Relaxed structures from a DFT study of Ru(CH3)F4 adsorbed on Ru(0001)

They can include metastable forms and reference structures, such as a clean host or a free molecule. Learned potentials proposed many of the starting structures, and made any amorphous part.

A slab (CF4H3Ru65), relaxed in rev-vdW-DF2 with the first 32 atoms held:
73
Lattice="10.8425 0 0 -5.4212 9.3898 0 0 0 25" pbc="T T F"
Ru 0 1.565 6
Ru 2.711 1.565 6
Ru 5.421 1.565 6
Ru 8.132 1.565 6
Ru -1.355 3.912 6
Ru 1.355 3.912 6
Ru 4.066 3.912 6
Ru 6.777 3.912 6
Ru -2.711 6.26 6
Ru 0 6.26 6
Ru 2.711 6.26 6
Ru 5.421 6.26 6
Ru -4.066 8.607 6
Ru -1.355 8.607 6
Ru 1.355 8.607 6
Ru 4.066 8.607 6
Ru 1.355 0.783 8.138
Ru 4.066 0.783 8.138
Ru 6.777 0.783 8.138
Ru 9.487 0.783 8.138
Ru 0 3.13 8.138
Ru 2.711 3.13 8.138
Ru 5.421 3.13 8.138
Ru 8.132 3.13 8.138
Ru -1.355 5.477 8.138
Ru 1.355 5.477 8.138
Ru 4.066 5.477 8.138
Ru 6.777 5.477 8.138
Ru -2.711 7.825 8.138
Ru 0 7.825 8.138
Ru 2.711 7.825 8.138
Ru 5.421 7.825 8.138
Ru 0.001 1.562 10.262
Ru 2.711 1.565 10.268
Ru 5.433 1.559 10.273
Ru 8.14 1.565 10.275
Ru -1.355 3.912 10.263
Ru 1.359 3.913 10.262
Ru 4.071 3.904 10.251
Ru 6.777 3.922 10.284
Ru -2.719 6.255 10.284
Ru 0.004 6.252 10.274
Ru 2.719 6.258 10.286
Ru 5.417 6.262 10.308
Ru -4.057 8.607 10.251
Ru -1.344 8.601 10.273
Ru 1.361 8.604 10.274
Ru 4.072 8.601 10.286
Ru 1.38 0.801 12.31
Ru 4.067 0.782 12.32
Ru 6.777 0.793 12.325
Ru 9.484 0.826 12.322
Ru -0.012 3.137 12.327
Ru 2.707 3.099 12.31
Ru 5.421 3.069 12.318
Ru 8.14 3.126 12.328
Ru -1.347 5.472 12.328
Ru 1.317 5.458 12.322
Ru -0.009 7.82 12.325
Ru -2.657 7.855 12.318
Ru 3.97 5.383 12.373
Ru 6.805 5.462 12.398
Ru 2.715 7.822 12.371
Ru 5.456 7.955 12.373
F 3.913 4.809 14.444
Ru 4.957 6.529 14.431
F 3.155 7.566 14.42
F 5.914 8.299 14.446
F 6.704 5.525 14.522
C 4.763 6.659 16.492
H 3.965 7.377 16.715
H 4.518 5.65 16.845
H 5.738 6.999 16.865

A slab (CF4H3Ru65), relaxed in rev-vdW-DF2 with the first 32 atoms held:
73
Lattice="10.8425 0 0 -5.4212 9.3898 0 0 0 25" pbc="T T F"
Ru 0 1.565 6
Ru 2.711 1.565 6
Ru 5.421 1.565 6
Ru 8.132 1.565 6
Ru -1.355 3.912 6
Ru 1.355 3.912 6
Ru 4.066 3.912 6
Ru 6.777 3.912 6
Ru -2.711 6.26 6
Ru 0 6.26 6
Ru 2.711 6.26 6
Ru 5.421 6.26 6
Ru -4.066 8.607 6
Ru -1.355 8.607 6
Ru 1.355 8.607 6
Ru 4.066 8.607 6
Ru 1.355 0.783 8.138
Ru 4.066 0.783 8.138
Ru 6.777 0.783 8.138
Ru 9.487 0.783 8.138
Ru 0 3.13 8.138
Ru 2.711 3.13 8.138
Ru 5.421 3.13 8.138
Ru 8.132 3.13 8.138
Ru -1.355 5.477 8.138
Ru 1.355 5.477 8.138
Ru 4.066 5.477 8.138
Ru 6.777 5.477 8.138
Ru -2.711 7.825 8.138
Ru 0 7.825 8.138
Ru 2.711 7.825 8.138
Ru 5.421 7.825 8.138
Ru 8.134 1.542 10.25
Ru 0.007 1.561 10.268
Ru 2.721 1.563 10.265
Ru 5.432 1.562 10.292
Ru -1.334 3.922 10.25
Ru 1.363 3.906 10.27
Ru 4.077 3.909 10.274
Ru 6.777 3.912 10.275
Ru -2.702 6.253 10.292
Ru 0.003 6.267 10.286
Ru 2.713 6.258 10.279
Ru 5.43 6.252 10.274
Ru -4.059 8.599 10.265
Ru -1.348 8.603 10.281
Ru 1.351 8.601 10.286
Ru 4.076 8.604 10.27
Ru 1.368 0.775 12.329
Ru 4.043 0.764 12.332
Ru 9.51 0.79 12.315
Ru 0.005 3.107 12.315
Ru 2.693 3.138 12.323
Ru 8.228 3.074 12.272
Ru 1.369 5.475 12.325
Ru 4.009 5.51 12.324
Ru -0.002 7.826 12.341
Ru 2.72 7.814 12.325
Ru 5.406 7.836 12.323
Ru -2.706 7.854 12.332
Ru 6.797 0.792 12.381
Ru 5.348 3.104 12.374
Ru -1.354 5.455 12.38
Ru 6.762 5.554 12.374
F 7.245 1.592 14.364
Ru 7.11 3.72 14.378
F -1.822 4.67 14.364
F 5.201 3.146 14.502
F 6.652 5.661 14.502
C 7.526 3.478 16.392
H 8.533 3.049 16.46
H 6.763 2.799 16.794
H 7.477 4.477 16.847

A slab (CF4H3Ru65), relaxed in rev-vdW-DF2 with the first 32 atoms held:
73
Lattice="10.8425 0 0 -5.4212 9.3898 0 0 0 25" pbc="T T F"
Ru 0 1.565 6
Ru 2.711 1.565 6
Ru 5.421 1.565 6
Ru 8.132 1.565 6
Ru -1.355 3.912 6
Ru 1.355 3.912 6
Ru 4.066 3.912 6
Ru 6.777 3.912 6
Ru -2.711 6.26 6
Ru 0 6.26 6
Ru 2.711 6.26 6
Ru 5.421 6.26 6
Ru -4.066 8.607 6
Ru -1.355 8.607 6
Ru 1.355 8.607 6
Ru 4.066 8.607 6
Ru 1.355 0.783 8.138
Ru 4.066 0.783 8.138
Ru 6.777 0.783 8.138
Ru 9.487 0.783 8.138
Ru 0 3.13 8.138
Ru 2.711 3.13 8.138
Ru 5.421 3.13 8.138
Ru 8.132 3.13 8.138
Ru -1.355 5.477 8.138
Ru 1.355 5.477 8.138
Ru 4.066 5.477 8.138
Ru 6.777 5.477 8.138
Ru -2.711 7.825 8.138
Ru 0 7.825 8.138
Ru 2.711 7.825 8.138
Ru 5.421 7.825 8.138
Ru 0.011 1.566 10.29
Ru 2.71 1.565 10.301
Ru 5.41 1.558 10.287
Ru 8.134 1.558 10.276
Ru -1.352 3.911 10.267
Ru 1.359 3.903 10.29
Ru 4.074 3.908 10.251
Ru 6.789 3.907 10.272
Ru -2.7 6.252 10.272
Ru 0.007 6.262 10.277
Ru 2.713 6.255 10.26
Ru 5.42 6.261 10.269
Ru -4.057 8.603 10.251
Ru -1.355 8.622 10.287
Ru 1.354 8.608 10.259
Ru 4.071 8.608 10.26
Ru 6.796 0.78 12.325
Ru 9.452 0.762 12.318
Ru 8.122 3.125 12.322
Ru 5.479 3.165 12.32
Ru -1.356 5.489 12.322
Ru 1.356 5.519 12.318
Ru 4.088 5.49 12.307
Ru 6.775 5.479 12.317
Ru -2.712 7.758 12.321
Ru 0.012 7.81 12.325
Ru 2.7 7.831 12.324
Ru 5.422 7.799 12.307
Ru 1.272 0.691 12.379
Ru 0.003 3.129 12.371
Ru 2.748 3.249 12.378
Ru 4.073 0.779 12.483
H 4.898 0.327 14.061
F 1.245 0.088 14.415
Ru 2.344 1.777 14.398
F 0.375 2.911 14.353
F 3.252 3.577 14.416
C 4.075 0.782 14.809
H 4.707 1.467 15.396
H -1.615 9.273 15.385
F 2.067 1.936 16.266

A slab (CF4H3Ru65), relaxed in rev-vdW-DF2 with the first 32 atoms held:
73
Lattice="10.8425 0 0 -5.4212 9.3898 0 0 0 25" pbc="T T F"
Ru 0 1.565 6
Ru 2.711 1.565 6
Ru 5.421 1.565 6
Ru 8.132 1.565 6
Ru -1.355 3.912 6
Ru 1.355 3.912 6
Ru 4.066 3.912 6
Ru 6.777 3.912 6
Ru -2.711 6.26 6
Ru 0 6.26 6
Ru 2.711 6.26 6
Ru 5.421 6.26 6
Ru -4.066 8.607 6
Ru -1.355 8.607 6
Ru 1.355 8.607 6
Ru 4.066 8.607 6
Ru 1.355 0.783 8.138
Ru 4.066 0.783 8.138
Ru 6.777 0.783 8.138
Ru 9.487 0.783 8.138
Ru 0 3.13 8.138
Ru 2.711 3.13 8.138
Ru 5.421 3.13 8.138
Ru 8.132 3.13 8.138
Ru -1.355 5.477 8.138
Ru 1.355 5.477 8.138
Ru 4.066 5.477 8.138
Ru 6.777 5.477 8.138
Ru -2.711 7.825 8.138
Ru 0 7.825 8.138
Ru 2.711 7.825 8.138
Ru 5.421 7.825 8.138
Ru 4.07 8.594 10.24
Ru 0.016 1.562 10.268
Ru 2.703 1.563 10.301
Ru 5.427 1.567 10.261
Ru 8.132 1.566 10.279
Ru -1.357 3.905 10.291
Ru 1.362 3.914 10.264
Ru 4.072 3.903 10.276
Ru 6.78 3.914 10.277
Ru -0.001 6.248 10.28
Ru -2.7 6.258 10.277
Ru 2.712 6.261 10.263
Ru 5.431 6.255 10.276
Ru -4.059 8.611 10.28
Ru -1.359 8.605 10.254
Ru 1.366 8.605 10.257
Ru 6.757 0.745 12.32
Ru 4.088 0.779 12.329
Ru 9.472 0.773 12.318
Ru 2.752 3.162 12.326
Ru 5.398 3.167 12.32
Ru -1.373 5.514 12.326
Ru 1.398 5.516 12.318
Ru 4.062 5.475 12.328
Ru 6.771 5.494 12.329
Ru -2.723 7.797 12.323
Ru -0.01 7.83 12.331
Ru 2.739 7.816 12.315
Ru 5.411 7.797 12.32
Ru 1.366 0.751 12.392
Ru 8.11 3.137 12.379
Ru 0.009 3.174 12.453
H 0.56 4.145 13.879
F 5.426 0.011 13.975
F 0.94 0.615 14.499
Ru -0.86 1.585 14.488
F 8.236 2.674 14.476
C 0.128 3.334 14.703
H 1.059 3.109 15.249
H -0.545 3.997 15.272
F 9.336 0.539 15.915

A slab (CF4H3Ru65), relaxed in rev-vdW-DF2 with the first 32 atoms held:
73
Lattice="10.8425 0 0 -5.4212 9.3898 0 0 0 25" pbc="T T F"
Ru 0 1.565 6
Ru 2.711 1.565 6
Ru 5.421 1.565 6
Ru 8.132 1.565 6
Ru -1.355 3.912 6
Ru 1.355 3.912 6
Ru 4.066 3.912 6
Ru 6.777 3.912 6
Ru -2.711 6.26 6
Ru 0 6.26 6
Ru 2.711 6.26 6
Ru 5.421 6.26 6
Ru -4.066 8.607 6
Ru -1.355 8.607 6
Ru 1.355 8.607 6
Ru 4.066 8.607 6
Ru 1.355 0.783 8.138
Ru 4.066 0.783 8.138
Ru 6.777 0.783 8.138
Ru 9.487 0.783 8.138
Ru 0 3.13 8.138
Ru 2.711 3.13 8.138
Ru 5.421 3.13 8.138
Ru 8.132 3.13 8.138
Ru -1.355 5.477 8.138
Ru 1.355 5.477 8.138
Ru 4.066 5.477 8.138
Ru 6.777 5.477 8.138
Ru -2.711 7.825 8.138
Ru 0 7.825 8.138
Ru 2.711 7.825 8.138
Ru 5.421 7.825 8.138
Ru 0.012 1.566 10.274
Ru 2.703 1.562 10.279
Ru 5.425 1.557 10.269
Ru 8.124 1.572 10.25
Ru -1.351 3.904 10.293
Ru 1.353 3.906 10.272
Ru 4.076 3.91 10.276
Ru 6.784 3.918 10.282
Ru 0.004 6.249 10.262
Ru 5.436 6.248 10.273
Ru -2.703 6.256 10.281
Ru 2.713 6.257 10.264
Ru -4.068 8.609 10.301
Ru -1.356 8.609 10.264
Ru 1.36 8.605 10.271
Ru 4.079 8.586 10.253
Ru 9.4 0.74 12.287
Ru 4.08 0.793 12.322
Ru 6.779 0.757 12.316
Ru 5.408 3.129 12.323
Ru 2.774 3.163 12.323
Ru -1.362 5.514 12.328
Ru 1.389 5.507 12.319
Ru 4.062 5.456 12.318
Ru 6.786 5.477 12.332
Ru -2.684 7.811 12.328
Ru -0.012 7.812 12.326
Ru 2.69 7.841 12.316
Ru 1.421 0.768 12.409
Ru 8.127 3.11 12.382
Ru 0.017 3.185 12.432
Ru 5.406 7.819 12.37
H 0.247 4.225 13.951
F 5.014 8.361 14.285
Ru -0.334 1.404 14.38
F 8.571 2.327 14.368
F 1.556 0.753 14.511
C 0.171 3.33 14.746
H 1.159 3.336 15.23
H -0.623 3.731 15.395
F 10.159 1.067 16.207
